Relaxed structures from a DFT study of SiBr2 adsorbed on Si-terminated TiSi(210) (axes b < c < a)

They can include metastable forms and reference structures, such as a clean host or a free molecule. Learned potentials proposed many of the starting structures, and made any amorphous part.

A slab (Br2Si33Ti32), relaxed in rev-vdW-DF2 with the first 36 atoms held:
67
Lattice="10.9641 0 0 -4.5495 8.8918 0 0 0 25" pbc="T T F"
Si -0.157 1.901 6
Si 4.657 3.206 6
Si -2.432 6.347 6
Si 2.382 7.652 6
Ti 2.087 3.151 6.142
Ti 6.984 4.295 6.142
Ti -0.188 7.597 6.142
Ti 4.709 8.741 6.142
Ti 1.447 0.019 6.636
Ti 6.344 1.162 6.636
Ti -0.828 4.465 6.636
Ti 4.069 5.608 6.636
Si 3.774 1.107 6.778
Si 8.588 2.413 6.778
Si 1.499 5.553 6.778
Si 6.313 6.859 6.778
Si 8.401 0.67 8.426
Si 2.251 1.975 8.426
Si 6.126 5.116 8.426
Si -0.024 6.421 8.426
Ti -0.319 1.92 8.568
Ti 4.578 3.064 8.568
Ti -2.594 6.366 8.568
Ti 2.303 7.51 8.568
Ti 7.73 3.234 9.062
Ti 1.663 4.377 9.062
Ti 5.455 7.68 9.062
Ti -0.612 8.823 9.062
Si 6.182 1.181 9.204
Si -0.907 4.322 9.204
Si 3.907 5.627 9.204
Si -3.182 8.768 9.204
Si -0.155 0.744 10.852
Si 3.72 3.885 10.852
Si -2.43 5.19 10.852
Si 1.445 8.331 10.852
Ti 8.23 0.689 11.031
Ti 2.178 1.823 11.04
Ti 5.959 5.137 11.043
Ti -0.101 6.262 11.034
Ti 5.319 1.994 11.512
Ti -0.738 3.146 11.46
Ti 3.044 6.452 11.517
Ti -3.019 7.59 11.505
Si 5.346 7.581 11.626
Si -0.752 8.784 11.624
Si 7.623 3.117 11.659
Si 1.522 4.365 11.667
Ti -0.173 0.6 13.342
Ti 3.612 3.926 13.358
Ti -2.505 5.072 13.351
Ti 1.323 8.372 13.357
Si 1.386 2.704 13.514
Si 6.171 3.915 13.518
Si -0.946 7.151 13.505
Si 3.913 8.38 13.528
Ti 2.959 0.795 13.779
Ti 5.601 6.356 13.773
Ti 7.857 1.92 13.919
Si -0.871 3.062 13.971
Ti 0.67 5.237 13.95
Si 5.221 1.847 14.191
Si 2.981 6.295 14.196
Si -3.188 7.628 14.169
Si -1.954 4.424 15.654
Br 8.129 2.442 16.704
Br 0.16 5.046 16.663

A slab (Br2Si33Ti32), relaxed in rev-vdW-DF2 with the first 36 atoms held:
67
Lattice="10.9641 0 0 -4.5495 8.8918 0 0 0 25" pbc="T T F"
Si -0.157 1.901 6
Si 4.657 3.206 6
Si -2.432 6.347 6
Si 2.382 7.652 6
Ti 2.087 3.151 6.142
Ti 6.984 4.295 6.142
Ti -0.188 7.597 6.142
Ti 4.709 8.741 6.142
Ti 1.447 0.019 6.636
Ti 6.344 1.162 6.636
Ti -0.828 4.465 6.636
Ti 4.069 5.608 6.636
Si 3.774 1.107 6.778
Si 8.588 2.413 6.778
Si 1.499 5.553 6.778
Si 6.313 6.859 6.778
Si 8.401 0.67 8.426
Si 2.251 1.975 8.426
Si 6.126 5.116 8.426
Si -0.024 6.421 8.426
Ti -0.319 1.92 8.568
Ti 4.578 3.064 8.568
Ti -2.594 6.366 8.568
Ti 2.303 7.51 8.568
Ti 7.73 3.234 9.062
Ti 1.663 4.377 9.062
Ti 5.455 7.68 9.062
Ti -0.612 8.823 9.062
Si 6.182 1.181 9.204
Si -0.907 4.322 9.204
Si 3.907 5.627 9.204
Si -3.182 8.768 9.204
Si -0.155 0.744 10.852
Si 3.72 3.885 10.852
Si -2.43 5.19 10.852
Si 1.445 8.331 10.852
Ti 8.233 0.688 11.043
Ti 2.17 1.829 11.027
Ti 5.96 5.151 11.043
Ti -0.106 6.273 11.031
Ti 5.317 1.995 11.48
Ti -0.741 3.136 11.498
Ti 3.051 6.457 11.513
Ti -3.023 7.591 11.499
Si 1.517 4.358 11.616
Si -0.761 8.798 11.612
Si 7.637 3.118 11.657
Si 5.351 7.579 11.684
Ti 3.572 3.941 13.348
Ti 1.309 8.395 13.348
Ti -0.217 0.662 13.357
Si 6.133 3.923 13.409
Ti -2.488 5.086 13.366
Si 1.319 2.739 13.504
Si -0.963 7.198 13.499
Si 3.898 8.398 13.549
Ti 2.924 0.834 13.752
Ti 0.66 5.282 13.764
Ti 7.851 1.951 13.925
Ti 5.586 6.343 13.941
Si 5.177 1.87 14.131
Si -0.899 3.187 14.149
Si -3.204 7.679 14.147
Si 2.918 6.321 14.177
Si 7.691 4.656 15.639
Br 5.657 5.628 16.533
Br 7.535 2.41 16.576

A slab (Br2Si33Ti32), relaxed in rev-vdW-DF2 with the first 36 atoms held:
67
Lattice="10.9641 0 0 -4.5495 8.8918 0 0 0 25" pbc="T T F"
Si -0.157 1.901 6
Si 4.657 3.206 6
Si -2.432 6.347 6
Si 2.382 7.652 6
Ti 2.087 3.151 6.142
Ti 6.984 4.295 6.142
Ti -0.188 7.597 6.142
Ti 4.709 8.741 6.142
Ti 1.447 0.019 6.636
Ti 6.344 1.162 6.636
Ti -0.828 4.465 6.636
Ti 4.069 5.608 6.636
Si 3.774 1.107 6.778
Si 8.588 2.413 6.778
Si 1.499 5.553 6.778
Si 6.313 6.859 6.778
Si 8.401 0.67 8.426
Si 2.251 1.975 8.426
Si 6.126 5.116 8.426
Si -0.024 6.421 8.426
Ti -0.319 1.92 8.568
Ti 4.578 3.064 8.568
Ti -2.594 6.366 8.568
Ti 2.303 7.51 8.568
Ti 7.73 3.234 9.062
Ti 1.663 4.377 9.062
Ti 5.455 7.68 9.062
Ti -0.612 8.823 9.062
Si 6.182 1.181 9.204
Si -0.907 4.322 9.204
Si 3.907 5.627 9.204
Si -3.182 8.768 9.204
Si -0.155 0.744 10.852
Si 3.72 3.885 10.852
Si -2.43 5.19 10.852
Si 1.445 8.331 10.852
Ti 8.23 0.704 11.027
Ti 2.167 1.821 11.04
Ti 5.956 5.141 11.042
Ti -0.102 6.274 11.034
Ti 5.324 2.003 11.51
Ti -0.75 3.136 11.518
Ti 3.047 6.447 11.503
Ti -3.015 7.578 11.501
Si 1.517 4.353 11.616
Si 5.35 7.584 11.624
Si -0.757 8.8 11.632
Si 7.622 3.13 11.666
Ti -2.522 5.122 13.345
Ti 1.314 8.372 13.348
Ti -0.205 0.616 13.37
Ti 3.586 3.94 13.353
Si 1.315 2.751 13.496
Si 6.167 3.924 13.524
Si -0.963 7.18 13.515
Si 3.893 8.381 13.455
Ti 2.925 0.832 13.79
Ti 0.706 5.312 13.762
Ti 5.599 6.356 13.773
Ti 7.86 1.924 13.927
Si 5.206 1.849 14.176
Si -0.919 3.327 14.164
Si 2.985 6.32 14.193
Si -3.195 7.616 14.183
Si -0.64 1.353 15.676
Br 8.073 1.427 16.548
Br 0.519 2.122 17.471

A slab (Br2Si33Ti32), relaxed in rev-vdW-DF2 with the first 36 atoms held:
67
Lattice="10.9641 0 0 -4.5495 8.8918 0 0 0 25" pbc="T T F"
Si -0.157 1.901 6
Si 4.657 3.206 6
Si -2.432 6.347 6
Si 2.382 7.652 6
Ti 2.087 3.151 6.142
Ti 6.984 4.295 6.142
Ti -0.188 7.597 6.142
Ti 4.709 8.741 6.142
Ti 1.447 0.019 6.636
Ti 6.344 1.162 6.636
Ti -0.828 4.465 6.636
Ti 4.069 5.608 6.636
Si 3.774 1.107 6.778
Si 8.588 2.413 6.778
Si 1.499 5.553 6.778
Si 6.313 6.859 6.778
Si 8.401 0.67 8.426
Si 2.251 1.975 8.426
Si 6.126 5.116 8.426
Si -0.024 6.421 8.426
Ti -0.319 1.92 8.568
Ti 4.578 3.064 8.568
Ti -2.594 6.366 8.568
Ti 2.303 7.51 8.568
Ti 7.73 3.234 9.062
Ti 1.663 4.377 9.062
Ti 5.455 7.68 9.062
Ti -0.612 8.823 9.062
Si 6.182 1.181 9.204
Si -0.907 4.322 9.204
Si 3.907 5.627 9.204
Si -3.182 8.768 9.204
Si -0.155 0.744 10.852
Si 3.72 3.885 10.852
Si -2.43 5.19 10.852
Si 1.445 8.331 10.852
Ti 8.237 0.683 11.041
Ti 2.175 1.82 11.037
Ti 5.953 5.144 11.022
Ti -0.103 6.27 11.037
Ti 5.319 2.002 11.533
Ti -0.747 3.143 11.507
Ti 3.048 6.455 11.501
Ti -3.018 7.588 11.512
Si 7.633 3.126 11.606
Si 1.513 4.351 11.621
Si -0.755 8.796 11.637
Si 5.363 7.563 11.679
Ti 3.567 3.919 13.332
Ti -2.476 5.067 13.349
Ti -0.204 0.635 13.36
Si 6.193 3.907 13.405
Ti 1.324 8.352 13.357
Si 1.304 2.713 13.506
Si -0.968 7.17 13.52
Si 3.916 8.363 13.531
Ti 2.95 0.825 13.798
Ti 7.89 1.914 13.763
Ti 0.654 5.269 13.774
Ti 5.597 6.317 13.944
Si 5.312 1.828 14.237
Si -0.919 3.179 14.197
Si 2.927 6.306 14.15
Si -3.197 7.644 14.194
Si 4.146 3.711 15.66
Br 5.632 5.389 16.546
Br 3.479 2.618 17.532

A slab (Br2Si33Ti32), relaxed in rev-vdW-DF2 with the first 36 atoms held:
67
Lattice="10.9641 0 0 -4.5495 8.8918 0 0 0 25" pbc="T T F"
Si -0.157 1.901 6
Si 4.657 3.206 6
Si -2.432 6.347 6
Si 2.382 7.652 6
Ti 2.087 3.151 6.142
Ti 6.984 4.295 6.142
Ti -0.188 7.597 6.142
Ti 4.709 8.741 6.142
Ti 1.447 0.019 6.636
Ti 6.344 1.162 6.636
Ti -0.828 4.465 6.636
Ti 4.069 5.608 6.636
Si 3.774 1.107 6.778
Si 8.588 2.413 6.778
Si 1.499 5.553 6.778
Si 6.313 6.859 6.778
Si 8.401 0.67 8.426
Si 2.251 1.975 8.426
Si 6.126 5.116 8.426
Si -0.024 6.421 8.426
Ti -0.319 1.92 8.568
Ti 4.578 3.064 8.568
Ti -2.594 6.366 8.568
Ti 2.303 7.51 8.568
Ti 7.73 3.234 9.062
Ti 1.663 4.377 9.062
Ti 5.455 7.68 9.062
Ti -0.612 8.823 9.062
Si 6.182 1.181 9.204
Si -0.907 4.322 9.204
Si 3.907 5.627 9.204
Si -3.182 8.768 9.204
Si -0.155 0.744 10.852
Si 3.72 3.885 10.852
Si -2.43 5.19 10.852
Si 1.445 8.331 10.852
Ti 8.23 0.682 11.033
Ti 2.172 1.823 11.031
Ti 5.95 5.144 11.039
Ti -0.104 6.271 11.035
Ti 5.328 2.009 11.473
Ti -0.736 3.144 11.508
Ti 3.05 6.459 11.506
Ti -3.021 7.587 11.499
Si 7.656 3.108 11.638
Si 1.522 4.359 11.625
Si -0.756 8.792 11.612
Si 5.351 7.582 11.671
Ti -2.483 5.093 13.346
Ti 1.304 8.355 13.342
Ti -0.212 0.657 13.359
Ti 3.595 3.929 13.427
Si 6.186 3.943 13.374
Si 1.303 2.74 13.508
Si -0.969 7.178 13.52
Si 3.894 8.41 13.54
Ti 2.903 0.816 13.738
Ti 0.654 5.278 13.77
Ti 5.598 6.356 13.901
Ti 7.805 1.982 13.954
Si 5.185 1.802 14.053
Si -0.921 3.197 14.188
Si 2.909 6.329 14.15
Si -3.194 7.657 14.162
Si 4.844 4.151 15.677
Br 6.993 2.928 16.455
Br 5.621 6.256 16.567
